Relaxed crystal structures

Mg2HgSe3 (Cc), relaxed in HSEsol:
{"group": "Cc", "cell": {"a": 7.312, "b": 12.66, "c": 7.337, "beta": 109.63}, "sites": [["Mg", "4a", 0, 0.0822, 0], ["Mg", "4a", 0.0037, 0.2495, 0.5006], ["Hg", "4a", 0.003, 0.414, -0.0001], ["Se", "4a", 0.3717, 0.0865, 0.118], ["Se", "4a", 0.375, 0.2558, 0.6302], ["Se", "4a", 0.387, 0.416, 0.1298]]}

Mg8Hg3SnSe12 (P1), relaxed in HSEsol:
{"group": "P1", "cell": {"a": 9.447, "b": 7.405, "c": 9.44, "alpha": 82.48, "beta": 86.31, "gamma": 82.42}, "sites": [["Mg", "1a", 0.4178, 0.5002, 0.5822], ["Mg", "1a", 0.8375, 0.2453, 0.6895], ["Mg", "1a", -0.0015, 0.7444, 0.519], ["Mg", "1a", 0.7287, 0.5046, 0.271], ["Mg", "1a", 0.9035, -0.0065, 0.1064], ["Mg", "1a", 0.3239, 0.7659, 0.1773], ["Mg", "1a", 0.4981, 0.251, 1.0066], ["Mg", "1a", 0.2553, 0.0003, 0.7536], ["Sn", "1a", 0.1088, 0.4907, 0.9611], ["Hg", "1a", 0.1526, 0.2517, 0.347], ["Hg", "1a", 0.5828, 0.0082, 0.4301], ["Hg", "1a", 0.6666, 0.7433, 0.8511], ["Se", "1a", 0.9387, 0.3022, 0.1749], ["Se", "1a", 0.9076, 0.5542, 0.7526], ["Se", "1a", 0.0548, 0.0551, 0.5797], ["Se", "1a", 0.8095, 0.8011, 0.3296], ["Se", "1a", 0.6484, 0.3185, 0.5], ["Se", "1a", 0.2219, 0.5738, 0.4005], ["Se", "1a", 0.4741, 0.8044, 0.6531], ["Se", "1a", 0.3884, 0.0747, 0.2336], ["Se", "1a", 0.5431, 0.5634, 0.0784], ["Se", "1a", 0.3318, 0.3005, 0.7985], ["Se", "1a", 0.1389, 0.8657, 0.9887], ["Se", "1a", 0.7249, 0.0651, 0.9106]]}

SrMg8Hg3Se12 (P1), relaxed in HSEsol:
{"group": "P1", "cell": {"a": 9.547, "b": 7.373, "c": 9.551, "alpha": 82.33, "beta": 84.43, "gamma": 82.36}, "sites": [["Mg", "1a", 0.4178, 0.5002, 0.5822], ["Mg", "1a", 0.8268, 0.2472, 0.6685], ["Mg", "1a", -0.006, 0.7565, 0.4986], ["Mg", "1a", 0.7363, 0.5032, 0.2624], ["Mg", "1a", 0.9119, 0.0051, 0.0951], ["Mg", "1a", 0.3329, 0.7632, 0.1761], ["Mg", "1a", 0.5081, 0.2514, 1.003], ["Mg", "1a", 0.2541, 0.0089, 0.754], ["Sr", "1a", 0.0835, 0.5073, 0.9261], ["Hg", "1a", 0.1619, 0.2527, 0.35], ["Hg", "1a", 0.582, 0.0014, 0.4197], ["Hg", "1a", 0.6578, 0.7548, 0.8387], ["Se", "1a", 0.9554, 0.3035, 0.1775], ["Se", "1a", 0.8787, 0.5655, 0.7109], ["Se", "1a", 0.0576, 0.0556, 0.5801], ["Se", "1a", 0.812, 0.8074, 0.3123], ["Se", "1a", 0.642, 0.316, 0.4861], ["Se", "1a", 0.2271, 0.5764, 0.402], ["Se", "1a", 0.4682, 0.8105, 0.648], ["Se", "1a", 0.3937, 0.0742, 0.2285], ["Se", "1a", 0.5536, 0.5642, 0.074], ["Se", "1a", 0.3398, 0.3022, 0.8058], ["Se", "1a", 0.1515, 0.8602, 0.993], ["Se", "1a", 0.7345, 0.0669, 0.9029]]}

PbMg8Hg3Se12 (P1), relaxed in HSEsol:
{"group": "P1", "cell": {"a": 9.528, "b": 7.38, "c": 9.527, "alpha": 82.48, "beta": 84.34, "gamma": 82.59}, "sites": [["Mg", "1a", 0.4178, 0.5002, 0.5822], ["Mg", "1a", 0.8268, 0.2471, 0.6698], ["Mg", "1a", -0.0053, 0.756, 0.5003], ["Mg", "1a", 0.7386, 0.5047, 0.2606], ["Mg", "1a", 0.9114, 0.0038, 0.0937], ["Mg", "1a", 0.3317, 0.7594, 0.1765], ["Mg", "1a", 0.5054, 0.2518, 1.0044], ["Mg", "1a", 0.2518, 0.0067, 0.7532], ["Pb", "1a", 0.084, 0.5071, 0.9229], ["Hg", "1a", 0.1624, 0.2525, 0.348], ["Hg", "1a", 0.5821, 0.0027, 0.4197], ["Hg", "1a", 0.6553, 0.7568, 0.8406], ["Se", "1a", 0.958, 0.3048, 0.1726], ["Se", "1a", 0.8783, 0.5662, 0.7146], ["Se", "1a", 0.0563, 0.0568, 0.5791], ["Se", "1a", 0.8128, 0.8084, 0.3135], ["Se", "1a", 0.6435, 0.3175, 0.4854], ["Se", "1a", 0.2265, 0.5748, 0.4031], ["Se", "1a", 0.4679, 0.8106, 0.6479], ["Se", "1a", 0.3931, 0.0709, 0.2289], ["Se", "1a", 0.5534, 0.5631, 0.075], ["Se", "1a", 0.3385, 0.3002, 0.8054], ["Se", "1a", 0.1507, 0.8571, 0.9927], ["Se", "1a", 0.7323, 0.0683, 0.9036]]}

Mg8Hg3CdSe12 (P1), relaxed in HSEsol:
{"group": "P1", "cell": {"a": 9.438, "b": 7.31, "c": 9.438, "alpha": 82.73, "beta": 84.16, "gamma": 82.74}, "sites": [["Mg", "1a", 0.4178, 0.5002, 0.5822], ["Mg", "1a", 0.8329, 0.2514, 0.6671], ["Mg", "1a", 0.0007, 0.754, 0.4995], ["Mg", "1a", 0.7496, 0.5036, 0.2505], ["Mg", "1a", 0.9183, 0.0012, 0.0822], ["Mg", "1a", 0.3323, 0.7516, 0.1669], ["Mg", "1a", 0.5012, 0.2541, 0.9985], ["Mg", "1a", 0.2504, 0.0046, 0.7507], ["Cd", "1a", 0.086, 0.504, 0.9147], ["Hg", "1a", 0.1642, 0.2544, 0.3351], ["Hg", "1a", 0.5857, 0.0032, 0.4136], ["Hg", "1a", 0.6655, 0.7531, 0.8352], ["Se", "1a", 0.9726, 0.3145, 0.1442], ["Se", "1a", 0.8975, 0.5628, 0.7229], ["Se", "1a", 0.06, 0.0607, 0.5699], ["Se", "1a", 0.8208, 0.8103, 0.3088], ["Se", "1a", 0.6488, 0.3221, 0.4807], ["Se", "1a", 0.2312, 0.5731, 0.3982], ["Se", "1a", 0.4729, 0.813, 0.6454], ["Se", "1a", 0.3958, 0.064, 0.2217], ["Se", "1a", 0.5594, 0.5607, 0.07], ["Se", "1a", 0.3192, 0.312, 0.8097], ["Se", "1a", 0.1485, 0.8214, 0.98], ["Se", "1a", 0.7316, 0.0725, 0.8981]]}

Mg8Hg3ZnSe12 (P1), relaxed in HSEsol:
{"group": "P1", "cell": {"a": 9.381, "b": 7.264, "c": 9.383, "alpha": 82.73, "beta": 84.16, "gamma": 82.73}, "sites": [["Mg", "1a", 0.4178, 0.5002, 0.5822], ["Mg", "1a", 0.8372, 0.2538, 0.6651], ["Mg", "1a", 0.0042, 0.7523, 0.4992], ["Mg", "1a", 0.7555, 0.5033, 0.2445], ["Mg", "1a", 0.9225, 0.0004, 0.0756], ["Mg", "1a", 0.3319, 0.7479, 0.1603], ["Mg", "1a", 0.4988, 0.2551, 0.9938], ["Mg", "1a", 0.2499, 0.0039, 0.7492], ["Zn", "1a", 0.0881, 0.5027, 0.9111], ["Hg", "1a", 0.1646, 0.256, 0.3255], ["Hg", "1a", 0.5883, 0.0039, 0.4102], ["Hg", "1a", 0.6733, 0.7494, 0.8321], ["Se", "1a", 0.9803, 0.3219, 0.126], ["Se", "1a", 0.9114, 0.559, 0.7295], ["Se", "1a", 0.0627, 0.0629, 0.5636], ["Se", "1a", 0.8254, 0.8115, 0.3058], ["Se", "1a", 0.652, 0.3252, 0.4779], ["Se", "1a", 0.2339, 0.5719, 0.3946], ["Se", "1a", 0.4764, 0.8141, 0.6444], ["Se", "1a", 0.3975, 0.0601, 0.217], ["Se", "1a", 0.5621, 0.5589, 0.0667], ["Se", "1a", 0.307, 0.3196, 0.8119], ["Se", "1a", 0.1464, 0.8028, 0.9719], ["Se", "1a", 0.7316, 0.0744, 0.8945]]}

Mg8Hg3BeSe12 (P1), relaxed in HSEsol:
{"group": "P1", "cell": {"a": 9.317, "b": 7.197, "c": 9.318, "alpha": 82.64, "beta": 84.19, "gamma": 82.65}, "sites": [["Mg", "1a", 0.4178, 0.5002, 0.5822], ["Mg", "1a", 0.8424, 0.2561, 0.6621], ["Mg", "1a", 0.0083, 0.7491, 0.4987], ["Mg", "1a", 0.7626, 0.5032, 0.2367], ["Mg", "1a", 0.9278, -0.0006, 0.0669], ["Mg", "1a", 0.3311, 0.7423, 0.1518], ["Mg", "1a", 0.4955, 0.2551, 0.988], ["Mg", "1a", 0.2488, 0.0026, 0.7471], ["Be", "1a", 0.0905, 0.5002, 0.9059], ["Hg", "1a", 0.165, 0.2571, 0.3125], ["Hg", "1a", 0.591, 0.0048, 0.4064], ["Hg", "1a", 0.6839, 0.7432, 0.8276], ["Se", "1a", 0.9889, 0.3308, 0.1038], ["Se", "1a", 0.9283, 0.553, 0.7365], ["Se", "1a", 0.066, 0.0646, 0.5555], ["Se", "1a", 0.8309, 0.8132, 0.3016], ["Se", "1a", 0.6556, 0.3293, 0.474], ["Se", "1a", 0.237, 0.5691, 0.39], ["Se", "1a", 0.4803, 0.8155, 0.6435], ["Se", "1a", 0.3994, 0.0541, 0.2113], ["Se", "1a", 0.5652, 0.556, 0.062], ["Se", "1a", 0.2929, 0.328, 0.8139], ["Se", "1a", 0.1437, 0.7806, 0.9619], ["Se", "1a", 0.7315, 0.0756, 0.8895]]}

CaMg8Hg3Se12 (P1), relaxed in HSEsol:
{"group": "P1", "cell": {"a": 9.499, "b": 7.352, "c": 9.501, "alpha": 82.5, "beta": 84.3, "gamma": 82.52}, "sites": [["Mg", "1a", 0.4178, 0.5002, 0.5822], ["Mg", "1a", 0.8293, 0.2497, 0.6674], ["Mg", "1a", -0.0036, 0.756, 0.4986], ["Mg", "1a", 0.7416, 0.5033, 0.2576], ["Mg", "1a", 0.9145, 0.0044, 0.0901], ["Mg", "1a", 0.3326, 0.7594, 0.1722], ["Mg", "1a", 0.5054, 0.2531, 1.0005], ["Mg", "1a", 0.2527, 0.0078, 0.7526], ["Ca", "1a", 0.0841, 0.5072, 0.9211], ["Hg", "1a", 0.1627, 0.2544, 0.3438], ["Hg", "1a", 0.5834, 0.0022, 0.4171], ["Hg", "1a", 0.6608, 0.7549, 0.8374], ["Se", "1a", 0.9626, 0.3097, 0.1625], ["Se", "1a", 0.887, 0.5646, 0.7161], ["Se", "1a", 0.0586, 0.0582, 0.5755], ["Se", "1a", 0.8153, 0.8088, 0.3106], ["Se", "1a", 0.6446, 0.3185, 0.4838], ["Se", "1a", 0.2288, 0.5757, 0.4003], ["Se", "1a", 0.4702, 0.8116, 0.6469], ["Se", "1a", 0.3945, 0.0709, 0.2254], ["Se", "1a", 0.5558, 0.5632, 0.0722], ["Se", "1a", 0.3299, 0.3077, 0.8078], ["Se", "1a", 0.15, 0.8433, 0.9874], ["Se", "1a", 0.7335, 0.0698, 0.9006]]}
